Relaxed structures: amorphous SiO2/HfO2 with an oxide layer of 75% Nd and 25% Ti

Each slab has the added oxide between SiO2 below and HfO2 above. Learned potentials melted, quenched and relaxed it. DFT then relaxed only its middle, for up to 12 steps.

A slab (Hf24Nd6O109Si24Ti2), relaxed in r2SCAN:
165
Lattice="10.5 0 0 0 10.5 0 0 0 29" pbc="T T F"
O 3.696 0.195 5.136
O 1.957 2.213 5.174
O 0.95 10.071 5.223
O 6.264 9.827 5.336
O 7.103 7.134 5.509
O 8.821 9.131 5.519
Si 2.177 0.62 5.596
O 6.562 4.452 5.604
O 9.173 5.46 5.6
O 1.336 4.87 5.69
O 3.919 3.954 5.948
O 0.394 7.495 5.851
Si 5.102 0.3 5.992
Si 2.313 3.588 6.04
Si 7.601 5.665 6.046
Si 7.304 8.705 5.964
Si 10.387 9.056 6.007
O 5.554 1.892 6.112
Si 0.138 5.901 6.201
Si 5.445 3.518 6.406
O 2.238 0.575 7.204
O 10.259 9.547 7.55
O 4.855 10.169 7.477
O 2.057 3.175 7.587
O 6.982 8.707 7.577
O 7.612 5.646 7.669
O 0.058 5.784 7.815
O 5.776 3.847 7.996
Si 1.889 1.726 8.272
Si 5.565 8.991 8.342
O 4.657 7.613 8.382
O 0.335 1.472 8.668
Si 6.919 4.729 8.8
Si 10.296 10.442 8.878
O 2.657 5.576 9
Si 1.15 6.307 8.959
O 1.966 7.788 8.985
O 8.684 0.045 9.318
Si 3.44 7.032 9.289
O 2.753 1.87 9.626
O 7.763 3.615 9.735
O 5.624 9.582 9.821
O 6.083 5.54 9.887
O 0.254 6.219 10.285
O 0.209 10.053 10.425
O 6.309 1.5 10.61
O 4.163 7.024 10.746
Si 9.174 0.055 10.881
Si 5.498 0.133 11.022
Si 7.496 2.544 10.963
Si 5.694 6.5 11.128
O 6.971 7.552 11.072
Si 2.943 1.831 11.239
O 8.906 1.64 11.304
O 3.992 0.59 11.421
Si 0.276 6.428 11.893
O 8.602 9.513 11.931
O 1.546 1.457 11.985
O 3.57 3.036 12.138
Si 8.023 8.021 12.212
O 9.327 7.043 12.316
O 1.564 7.363 12.285
O 7.278 3.155 12.449
O 6.063 10.008 12.367
O 0.481 4.968 12.554
O 5.585 5.893 12.589
Nd 9.663 3.16 13.244
O 3.876 8.648 13.203
Si 2.38 8.103 13.53
O 7.21 7.938 13.617
Nd 2.65 4.762 13.732
Nd 5.256 2.25 13.757
Hf 1.516 0.908 13.888
Ti 5.571 8.949 13.906
O 10.031 0.975 14.134
O 1.474 9.326 14.105
O 1.389 2.942 14.521
O 4.718 4.235 14.625
O 2.501 6.942 14.647
Nd 6.495 5.8 14.664
O 5.893 0.016 14.763
O 3.401 0.893 14.802
O 8.67 4.494 14.755
O 5.346 7.757 15.473
O 0.607 5.429 15.792
Si 9.493 5.257 15.964
O 8.547 6.602 16.046
Hf 9.685 0.413 16.063
O 1.333 0.659 16.1
O 8.182 1.767 16.135
O 8.141 9.633 16.093
O 5.459 2.039 16.157
Si 2.937 0.343 16.264
Ti 6.721 0.557 16.319
Nd 1.395 7.68 16.643
O 3.263 9.329 16.695
Nd 1.339 3.155 17.098
O 9.49 4.216 17.264
Hf 4.859 8.039 17.449
O 10.233 9.399 17.365
O 6.026 9.723 17.438
O 3.272 1.233 17.609
Hf 8.522 8.104 17.585
O 10.086 1.564 17.817
O 3.222 6.825 17.757
O 6.615 7.07 17.907
Hf 4.966 2.605 17.988
O 10.12 6.924 17.954
O 3.534 3.967 18.059
O 6.773 1.392 18.185
O 6.46 3.975 18.173
Hf 8.338 2.75 18.313
O 1.204 4.354 18.983
O 8.271 9.489 19.145
O 1.463 9.411 19.236
Hf 10.278 0.091 19.322
Hf 2.973 5.536 19.315
Hf 10.151 5.542 19.394
Hf 6.795 5.603 19.379
O 4.657 9.24 19.367
Hf 6.437 10.34 19.427
Hf 3.003 0.044 19.455
O 8.501 4.265 19.629
O 4.834 1.445 19.792
O 4.893 6.231 19.826
O 8.379 6.794 19.844
O 1.406 1.367 19.857
O 8.604 1.495 19.9
O 1.399 6.646 19.932
O 3.145 0.229 21.497
O 6.65 0.229 21.497
O 10.148 0.229 21.498
O 3.152 5.48 21.497
O 6.654 5.479 21.494
O 10.15 5.478 21.496
O 3.153 2.756 21.698
O 6.655 2.758 21.695
O 10.153 2.757 21.696
O 3.152 8.008 21.692
O 6.651 8.007 21.689
O 10.153 8.007 21.692
Hf 1.402 1.645 21.983
Hf 4.905 1.647 21.982
Hf 8.403 1.644 21.984
Hf 1.402 6.896 21.979
Hf 4.902 6.895 21.977
Hf 8.402 6.895 21.977
Hf 3.154 4.231 23.084
Hf 6.655 4.234 23.082
Hf 10.153 4.231 23.084
Hf 3.151 9.482 23.082
Hf 6.651 9.479 23.081
Hf 10.15 9.481 23.082
O 1.399 0.276 23.456
O 4.899 0.278 23.454
O 8.4 0.278 23.458
O 1.402 3.085 23.511
O 4.906 3.087 23.508
O 8.403 3.088 23.508
O 1.403 5.526 23.452
O 4.905 5.527 23.451
O 8.402 5.53 23.455
O 1.401 8.336 23.504
O 4.902 8.335 23.505
O 8.399 8.336 23.501

A slab (Hf24Nd6O109Si24Ti2), relaxed in r2SCAN:
165
Lattice="10.5 0 0 0 10.5 0 0 0 29" pbc="T T F"
O 8.274 3.358 5.014
O 6.327 1.685 5.095
O 5.627 4.313 5.329
O 10.084 5.055 5.423
O 4.597 10.316 5.455
O 1.891 0.118 5.554
Si 6.782 3.162 5.585
O 0.167 2.249 5.728
Si 9.652 3.538 5.87
O 1.067 7.062 5.876
O 9.02 7.674 5.895
O 9.786 10.264 5.855
Si 5.993 0.391 6.023
O 7.184 9.766 5.957
O 3.271 8.268 6.095
O 3.303 5.57 6.17
Si 10.114 6.482 6.233
Si 3.222 9.884 6.175
Si 0.534 0.724 6.257
Si 8.67 9.215 6.386
Si 4.653 4.762 6.595
Si 2.508 6.942 6.587
O 6.888 3.154 7.214
O 4.352 3.371 7.431
O 5.704 0.952 7.547
O 9.363 3.619 7.453
O 5.41 5.811 7.561
O 3.261 10.345 7.727
O 9.987 6.098 7.825
O 0.81 0.624 7.887
Si 5.638 2.513 8.02
O 8.748 9.251 8.007
O 2.224 7.022 8.18
Si 9.175 4.836 8.492
O 6.569 7.898 8.505
Si 2.168 0.381 8.777
O 7.698 5.417 8.756
Si 6.348 6.304 8.761
Si 7.707 8.821 9.178
O 2.375 4.887 9.529
O 2.554 1.766 9.566
O 5.887 2.715 9.583
Si 2.243 6.53 9.685
O 9.983 4.329 9.808
O 6.991 10.147 9.774
O 2.034 9.725 9.936
O 5.565 6.057 10.115
Si 0.947 4.672 10.385
O 8.248 7.979 10.476
O 3.252 7.438 10.565
O 0.921 6.307 10.695
O 4.521 9.762 10.743
Si 3.077 9.049 11.007
Si 2.575 2.379 11.087
Si 6.038 10.165 11.075
Si 5.611 2.689 11.166
O 4.035 3.171 11.311
O 1.384 3.481 11.377
O 6.065 1.195 11.637
Nd 4.762 5.566 12.05
Si 7.777 7.978 12.058
O 2.473 1.279 12.194
O 6.389 3.667 12.177
O 6.681 9.209 12.21
O 2.688 9.002 12.544
O 7.009 6.668 12.63
O 9.147 8.334 12.885
O 9.067 0.548 12.957
Nd 7.558 1.957 13.674
O 3.218 5.919 13.717
Si 9.561 9.723 13.694
O 5.142 1.441 14.081
O 0.619 9.708 14.136
Nd 2.752 0.459 14.182
Nd 1.785 7.572 14.256
O 8.657 3.872 14.518
Nd 6.981 5.423 14.618
O 5.082 4.034 14.959
O 0.693 5.537 15.117
O 3.586 9.041 15.052
O 8.687 9.554 15.094
Si 5.147 2.438 15.345
O 6.481 7.498 15.657
Ti 9.932 4.449 15.834
Nd 2.737 4.557 15.82
O 6.66 2.178 16.004
O 0.508 2.946 15.968
Ti 4.841 8.162 15.996
O 3.714 2.132 16.089
O 8.204 5.713 16.444
O 3.883 6.7 16.378
Si 9.508 9.383 16.48
O 10.492 8.082 16.554
O 10.007 0.338 16.931
O 10.338 4.904 17.666
Hf 7.37 7.092 17.657
O 8.399 8.96 17.666
Hf 0.377 1.956 17.834
O 5.211 8.587 17.774
O 2.048 0.657 17.856
O 2.142 5.836 17.927
O 5.445 0.738 17.988
O 8.928 2.789 17.973
O 2.167 3.202 17.958
O 5.309 3.318 17.992
Hf 7.004 2.135 18.072
Hf 3.702 1.804 18.285
Hf 0.39 6.942 18.313
O 2.083 8.288 18.285
O 5.801 6.117 18.477
Hf 3.75 7.083 18.5
O 8.726 6.4 18.916
Hf 9.248 4.453 19.382
O 0.081 0.473 19.509
O 7.429 0.643 19.456
Hf 1.977 4.474 19.533
Hf 5.507 9.807 19.488
Hf 1.85 9.88 19.473
Hf 5.366 4.501 19.588
Hf 8.911 9.787 19.571
O 3.681 0.37 19.763
O 7.249 3.558 19.791
O 0.319 3.12 19.862
O 3.691 5.64 19.894
O 0.103 8.426 19.857
O 7.175 8.535 19.938
O 3.763 3.101 19.995
O 0.427 5.702 19.971
O 3.981 8.384 20.03
O 2.014 4.322 21.63
O 5.516 4.326 21.631
O 9.007 4.327 21.632
O 2.014 9.571 21.625
O 5.515 9.575 21.627
O 9.006 9.575 21.626
O 2.018 1.796 21.821
O 5.519 1.798 21.826
O 9.017 1.799 21.824
O 2.017 7.045 21.823
O 5.517 7.047 21.827
O 9.016 7.048 21.824
Hf 0.268 2.911 22.112
Hf 3.768 2.911 22.112
Hf 7.267 2.916 22.115
Hf 0.267 8.159 22.108
Hf 3.769 8.16 22.109
Hf 7.266 8.165 22.112
Hf 2.017 0.324 23.208
Hf 5.518 0.325 23.212
Hf 9.016 0.326 23.21
Hf 2.017 5.574 23.212
Hf 5.518 5.575 23.216
Hf 9.015 5.577 23.215
O 0.269 1.471 23.637
O 3.767 1.47 23.638
O 7.268 1.473 23.639
O 0.266 4.281 23.583
O 3.767 4.28 23.585
O 7.265 4.282 23.594
O 0.268 6.722 23.638
O 3.766 6.722 23.64
O 7.268 6.724 23.641
O 0.265 9.53 23.578
O 3.766 9.53 23.58
O 7.265 9.531 23.588

A slab (Hf24Nd6O109Si24Ti2), relaxed in r2SCAN:
165
Lattice="10.5 0 0 0 10.5 0 0 0 30" pbc="T T F"
O 10.432 10.447 5.458
O 2.629 0.649 5.559
O 0.204 5.222 5.556
O 7.85 9.579 5.581
O 0.784 2.546 5.736
O 2.8 4.302 5.675
O 8.093 5.905 5.747
O 5.471 4.987 5.787
O 6.049 7.687 5.94
O 9.876 7.841 5.909
Si 1.084 0.961 6.039
O 5.212 10.276 5.955
Si 1.238 4.073 6.137
Si 9.383 9.387 6.151
O 4.524 2.376 6.271
Si 6.55 6.152 6.254
Si 9.622 6.257 6.256
Si 6.425 9.243 6.339
Si 4.026 0.804 6.427
Si 4.257 4.004 6.37
O 1.032 0.646 7.627
O 1.184 4.244 7.749
O 6.723 6.075 7.848
O 9.28 9.691 7.756
O 4.113 4.438 7.928
O 9.85 6.064 7.875
O 6.734 9.429 7.941
O 3.598 0.367 7.96
Si 2.177 0.593 8.749
Si 8.024 10.09 8.704
O 7.815 1.216 8.795
Si 0.467 5.274 8.769
O 5.628 2.714 9.074
Si 4.662 3.963 9.365
Si 6.573 6.199 9.448
O 9.952 4.186 9.495
O 1.943 1.944 9.626
Si 6.87 2.024 9.864
O 1.306 6.023 9.884
O 2.132 9.934 9.907
O 5.508 5.143 10.008
O 5.942 7.606 9.972
O 8.316 9.319 10.097
O 7.961 5.843 10.211
O 3.583 3.661 10.544
O 7.859 3.145 10.581
Si 8.804 4.497 10.565
O 6.244 1.075 10.945
Si 2.622 2.456 11.013
Si 2.9 10.092 11.325
Si 5.375 8.029 11.424
O 4.123 9.067 11.427
O 3.459 1.123 11.543
Si 8.141 9.268 11.694
O 9.6 4.516 11.974
O 1.59 2.978 12.14
Nd 1.315 5.591 12.14
O 6.553 8.945 12.085
O 8.452 0.2 12.331
O 4.914 6.765 12.287
O 9.038 8.095 12.427
Nd 9.624 2.163 12.534
O 1.875 9.924 12.565
Nd 5.987 0.75 13.098
O 5.67 4.309 13.161
O 7.497 2.442 13.504
O 3.209 5.11 13.493
Si 4.738 5.621 13.452
O 1.547 7.465 13.554
Si 1.394 9.021 13.816
Si 6.852 3.786 14.148
O 7.955 4.981 14.058
Si 9.156 8.362 14.066
O 10.378 9.449 14.203
O 0.584 4.95 14.44
O 0.124 2.003 14.521
O 4.217 2.248 14.491
O 7.735 8.947 14.485
Nd 2.186 3.225 14.739
O 5.34 6.293 14.806
Ti 9.42 5.247 15.018
O 9.623 7.121 15.022
O 2.225 9.303 15.22
O 5.73 0.267 15.445
O 6.464 3.397 15.685
O 9.193 3.893 16.215
Hf 6.803 9.258 16.196
Hf 4.975 1.925 16.271
Nd 1.484 6.966 16.275
Hf 10.079 1.731 16.415
O 8.42 0.222 16.533
O 3.472 5.731 16.566
Ti 5.231 6.544 16.619
O 4.936 8.341 16.712
Si 2.186 10.019 16.701
O 3.261 0.694 16.84
O 1.278 2.626 16.944
O 7.33 7.343 16.851
O 0.725 0.124 17.103
O 3.813 3.095 17.622
O 6.119 5.134 17.613
Hf 7.713 3.833 17.676
O 6.425 2.022 17.844
O 2.357 8.826 17.805
O 10.345 7.662 17.872
O 1.321 5.449 17.978
O 9.114 2.29 18.183
O 6.79 9.45 18.259
Hf 8.041 0.62 18.498
Hf 3.215 4.878 18.46
Hf 2.264 1.817 18.634
O 8.728 5.504 18.555
Hf 8.321 7.792 18.593
O 4.43 6.579 18.855
Nd 4.612 8.981 19.187
O 9.228 9.696 19.163
O 4.074 0.941 19.306
Hf 0.608 8.964 19.383
Hf 0.03 5.865 19.497
Hf 5.444 2.347 19.709
O 1.989 3.525 19.698
O 7.057 3.746 19.663
Hf 6.029 5.507 19.69
O 1.53 0.281 19.838
O 4.512 4.142 19.94
O 1.643 7.295 19.962
O 6.937 7.316 20.023
O 6.89 0.854 20.099
O 9.577 7.43 20.236
O 5.51 9.223 21.398
O 0.421 5.412 21.503
O 5.62 5.83 21.641
O 0.464 2.045 21.746
O 0.434 9.11 21.652
O 2.896 9.122 21.708
O 5.708 2.157 21.765
O 2.973 5.66 21.767
O 2.913 2.004 21.853
Hf 6.899 0.317 22.001
Hf 2.073 3.868 21.995
Hf 1.866 7.323 22.013
Hf 1.784 0.319 22.078
O 8.168 5.361 22.057
Hf 7.109 7.187 22.184
O 8.144 9.213 22.228
O 8.219 1.729 22.653
Hf 7.02 3.666 23.143
Hf 4.383 9.095 23.122
Hf 9.747 5.546 23.241
Hf 4.502 5.796 23.276
Hf 9.805 8.888 23.279
Hf 4.435 1.909 23.375
Hf 9.98 2.209 23.374
O 3.659 3.873 23.445
O 0.743 3.872 23.52
O 5.678 0.132 23.571
O 0.553 7.299 23.583
O 3.24 7.413 23.611
O 5.731 7.625 23.558
O 0.151 0.283 23.727
O 3.128 0.256 23.684
O 8.613 7.239 23.702
O 8.83 3.819 24.083
O 6.191 5.152 24.062
O 5.96 2.599 24.383

A slab (Hf24Nd6O109Si24Ti2), relaxed in r2SCAN:
165
Lattice="10.5 0 0 0 10.5 0 0 0 29" pbc="T T F"
O 8.019 7.15 5.073
O 6.321 9.27 5.179
O 5.318 6.712 5.325
O 8.17 0.663 5.529
O 4.869 4.063 5.466
O 5.598 1.404 5.701
O 0.346 6.641 5.721
Si 6.573 7.713 5.652
O 3.066 2.214 5.879
Si 6.651 0.181 5.966
O 2.818 5.676 5.972
O 0.367 1.914 6.117
Si 4.449 5.534 6.066
Si 9.285 6.987 6.112
Si 4.62 2.615 6.199
O 8.524 3.012 6.298
Si 9.27 1.555 6.394
O 1.88 10.378 6.444
Si 1.857 1.486 6.676
Si 1.638 6.504 6.722
O 9.398 8.479 6.764
O 8.886 5.684 6.994
O 2.342 7.92 7.042
O 6.735 7.722 7.271
Si 8.494 4.187 7.411
O 6.513 10.289 7.564
O 9.37 0.597 7.717
O 4.791 5.529 7.661
Si 1.972 9.331 7.677
O 4.869 2.918 7.8
Si 9.541 9.507 8.02
O 7.057 4.287 8.111
O 1.124 5.967 8.189
O 2.27 1.735 8.264
O 9.59 3.572 8.439
Si 6.81 8.898 8.381
Si 5.484 4.293 8.456
O 0.569 9.319 8.514
O 3.149 9.835 8.669
O 8.342 9.011 9.017
Si 3.221 0.878 9.314
O 5.836 8.313 9.506
O 4.817 0.754 9.634
Si 1.367 5.853 9.8
O 5.324 4.45 10.032
Si 9.591 3.965 10.059
O 2.939 5.548 10.057
O 0.571 4.53 10.351
O 7.148 0.885 10.519
O 0.894 7.173 10.518
O 8.536 5.15 10.595
O 2.783 1.607 10.737
O 9.195 2.662 10.876
Si 4.21 5.202 10.948
Si 5.672 0.479 10.975
Si 5.862 7.929 11.078
O 9.507 0.098 11.211
Si 8.497 1.289 11.382
O 4.863 6.663 11.417
O 7.393 7.421 11.494
Nd 10.044 8.525 11.618
O 5.573 9.453 11.667
Si 8.06 5.94 11.938
Si 3.576 2.299 11.998
O 3.786 3.951 11.965
O 5.064 1.527 12.11
O 7.847 1.601 12.842
O 9.38 6.365 12.829
O 6.947 5.249 12.86
O 1.076 9.539 13.017
O 2.858 1.922 13.383
O 10.242 1.156 14.023
O 0.177 3.967 14.046
O 9.126 9.174 13.98
O 1.926 6.117 14.076
Si 0.003 10.059 14.129
Ti 0.142 5.717 14.175
O 3.79 8.143 14.167
Hf 6.553 1.684 14.313
Nd 3.005 10.22 14.542
O 4.361 5.506 14.568
O 5.227 3.148 14.721
Hf 6.331 4.916 14.701
Si 3.319 6.751 14.74
O 5.673 10.453 14.705
Ti 9.498 2.611 14.849
O 7.786 3.53 14.914
Nd 2.898 3.441 15.085
Nd 7.397 9.098 15.426
O 0.8 9.826 15.51
O 7.926 1.041 15.663
O 10.262 6.045 15.896
O 6.929 6.418 15.988
O 2.934 1.467 16.194
O 10.36 2.655 16.323
O 3.089 6.828 16.345
Nd 0.083 0.562 17.365
O 8.442 9.611 17.519
O 5.051 2.426 17.723
O 1.848 4.571 17.727
O 8.582 4.579 17.811
Hf 10.43 5.668 17.846
O 2.137 9.858 17.809
Nd 6.984 1.097 17.9
O 5.152 5.239 17.941
O 5.066 10.175 17.855
Hf 7.102 6.019 18.012
Hf 3.451 1.05 18.118
Hf 3.241 6.112 18.146
O 1.509 1.794 18.635
O 1.296 7.004 18.616
O 9.029 6.983 18.555
O 9.091 1.791 18.727
O 6.636 7.769 18.846
O 3.698 7.695 19.268
Hf 8.561 8.793 19.316
Hf 5.179 3.63 19.367
Hf 1.856 8.812 19.389
Hf 1.847 3.476 19.505
Hf 8.579 3.462 19.514
Hf 5.193 9.041 19.462
O 3.594 2.41 19.738
O 6.804 2.509 19.691
O 10.431 9.613 19.664
O 10.478 4.532 19.775
O 3.39 4.92 19.917
O 6.963 5.011 19.888
O 6.995 10.086 19.921
O 3.453 10.174 19.977
O 1.703 3.691 21.581
O 5.198 3.693 21.584
O 8.708 3.695 21.583
O 1.698 8.943 21.576
O 5.208 8.944 21.577
O 8.702 8.945 21.576
O 1.707 0.971 21.764
O 5.201 0.972 21.769
O 8.704 0.971 21.77
O 1.704 6.217 21.774
O 5.203 6.219 21.771
O 8.701 6.22 21.772
Hf 3.453 5.1 22.066
Hf 6.952 5.103 22.063
Hf 10.452 5.101 22.066
Hf 3.453 10.353 22.055
Hf 6.952 10.354 22.058
Hf 10.454 10.352 22.056
Hf 1.705 2.435 23.162
Hf 5.202 2.436 23.165
Hf 8.706 2.436 23.163
Hf 1.703 7.686 23.161
Hf 5.204 7.688 23.16
Hf 8.703 7.691 23.161
O 3.448 3.727 23.54
O 6.953 3.73 23.534
O 10.457 3.729 23.541
O 3.45 8.977 23.523
O 6.955 8.983 23.532
O 10.452 8.981 23.531
O 3.453 1.283 23.59
O 6.952 1.289 23.585
O 10.456 1.286 23.583
O 3.455 6.537 23.592
O 6.951 6.54 23.59
O 10.451 6.539 23.589

A slab (Hf24Nd6O109Si24Ti2), relaxed in r2SCAN:
165
Lattice="10.5 0 0 0 10.5 0 0 0 30" pbc="T T F"
O 5.676 0.878 5.499
O 5.989 3.707 5.631
O 4.788 8.552 5.715
O 7.83 5.786 5.906
O 5.156 6.067 6.261
Si 5.198 10.013 6.318
Si 5.959 2.256 6.381
Si 6.423 5.077 6.407
O -0.001 6.681 6.354
O 2.629 6.923 6.393
Si 4.192 7.309 6.621
O 2.158 2.069 6.775
O 1.403 4.589 6.77
Si 8.938 6.659 6.761
O 8.448 8.192 6.754
O 8.978 0.225 6.989
O 7.445 2.252 7.004
O 3.774 10.405 6.987
Si 1.363 6.176 7.093
O 10.113 2.678 7.297
O 6.44 9.789 7.339
O 4.737 2.256 7.481
Si 1.163 3.161 7.457
Si 8.029 9.513 7.547
Si 3.377 1.341 7.571
Si 8.837 1.728 7.601
O 6.666 4.734 8.001
O 4.245 7.67 8.218
O 8.926 6.031 8.272
O 1.363 6.406 8.721
O 6.693 7.176 8.842
O 1.645 3.34 9.012
Si 7.486 5.762 8.955
O 2.813 1.052 9.068
O 8.643 1.626 9.209
O 8.263 9.516 9.157
Si 5.213 7.354 9.459
O 0.101 8.424 9.875
Si 1.98 2.103 10.004
Si 0.907 7.013 10.155
O 7.837 5.201 10.432
O 4.623 6.212 10.418
O 5.38 8.688 10.396
Si 9.157 8.914 10.403
O 0.54 1.591 10.518
Si 8.318 0.88 10.584
O 6.833 0.311 10.919
O 10.197 6.341 10.98
O 2.226 7.117 11.064
O 10.103 3.918 11.229
O 7.912 8.249 11.244
O 9.401 10.306 11.171
O 2.809 2.374 11.361
Si 9.155 5.209 11.421
Si 6.539 9.204 11.391
O 8.562 2.018 11.742
Si 10.192 2.395 11.695
Si 3.577 6.404 11.717
O 3.216 4.867 12.127
Si 3.322 3.325 12.608
O 4.823 2.839 12.945
O 8.656 5.395 12.941
O 4.154 7.256 12.913
O 6.155 9.471 12.907
O 0.437 1.999 13.01
Nd 1.968 0.103 13.336
Nd 6.594 1.422 13.348
O 0.613 8.954 13.612
O 2.579 3.15 14.048
O 0.278 4.609 14.301
Si 9.481 5.524 14.371
O 9.701 7.058 14.729
Nd 5.164 8.387 14.741
O 6.616 3.28 14.761
O 9.106 2.456 14.877
Ti 0.519 2.79 14.884
O 3.467 9.972 14.936
Si 10.449 8.495 14.994
O 1.144 1.035 15.179
O 6.175 0.443 15.271
Nd 4.542 4.109 15.266
O 9.291 9.546 15.504
Si 7.99 3.347 15.605
O 8.464 4.936 15.57
O 5.365 6.122 15.63
O 1.016 8.389 16.236
O 6.91 8.466 16.441
O 0.726 3.157 16.673
Nd 2.595 0.594 16.763
O 4.256 2.394 16.95
Hf 6.034 1.032 17.108
O 7.545 2.821 17.07
Ti 8.436 9.246 17.08
Nd 7.122 6.329 17.219
O 9.187 7.573 17.57
O 7.574 0.204 18.115
Hf 0.596 8.195 18.199
O 4.851 10.228 18.161
O 9.9 9.802 18.412
O 2.421 7.132 18.475
O 5.443 7.247 18.535
Hf 0.546 3.394 18.634
O 2.396 4.441 18.63
O 5.772 4.574 18.639
O 9.213 4.582 18.596
O 2.208 9.651 18.599
O 2 1.905 18.916
O 5.891 2.108 18.927
Hf 3.936 8.353 19.002
Hf 4.055 3.149 19.051
Hf 7.735 3.062 19.189
O 9.629 2.067 19.254
O 7.567 6.746 19.806
O 0.363 6.957 19.904
Hf 9.094 0.228 20.072
Hf 2.244 5.825 20.112
Hf 2.337 0.408 20.232
Hf 5.857 0.475 20.21
Hf 9.221 5.809 20.215
Hf 5.717 5.918 20.154
O 4.03 1.657 20.419
O 3.929 6.991 20.54
O 7.557 1.612 20.578
O 0.567 4.427 20.577
O 4.02 4.455 20.636
O 4.031 9.648 20.635
O 7.425 9.621 20.649
O 7.538 4.389 20.698
O 0.506 10.081 20.713
O 2.255 0.364 22.307
O 5.755 0.367 22.308
O 9.248 0.368 22.308
O 2.256 5.613 22.306
O 5.754 5.617 22.306
O 9.247 5.617 22.307
O 2.26 3.088 22.498
O 5.76 3.09 22.504
O 9.259 3.092 22.504
O 2.261 8.338 22.499
O 5.761 8.341 22.504
O 9.259 8.342 22.504
Hf 0.51 4.204 22.79
Hf 4.01 4.205 22.791
Hf 7.508 4.207 22.793
Hf 0.51 9.454 22.791
Hf 4.011 9.455 22.792
Hf 7.509 9.458 22.795
Hf 2.26 1.619 23.89
Hf 5.76 1.62 23.893
Hf 9.259 1.621 23.893
Hf 2.26 6.868 23.889
Hf 5.76 6.868 23.892
Hf 9.259 6.871 23.892
O 0.507 0.325 24.26
O 4.01 0.325 24.263
O 7.505 0.328 24.268
O 0.512 2.766 24.317
O 4.008 2.767 24.318
O 7.511 2.77 24.319
O 0.507 5.575 24.258
O 4.01 5.574 24.262
O 7.505 5.577 24.265
O 0.512 8.016 24.316
O 4.009 8.016 24.318
O 7.511 8.019 24.32
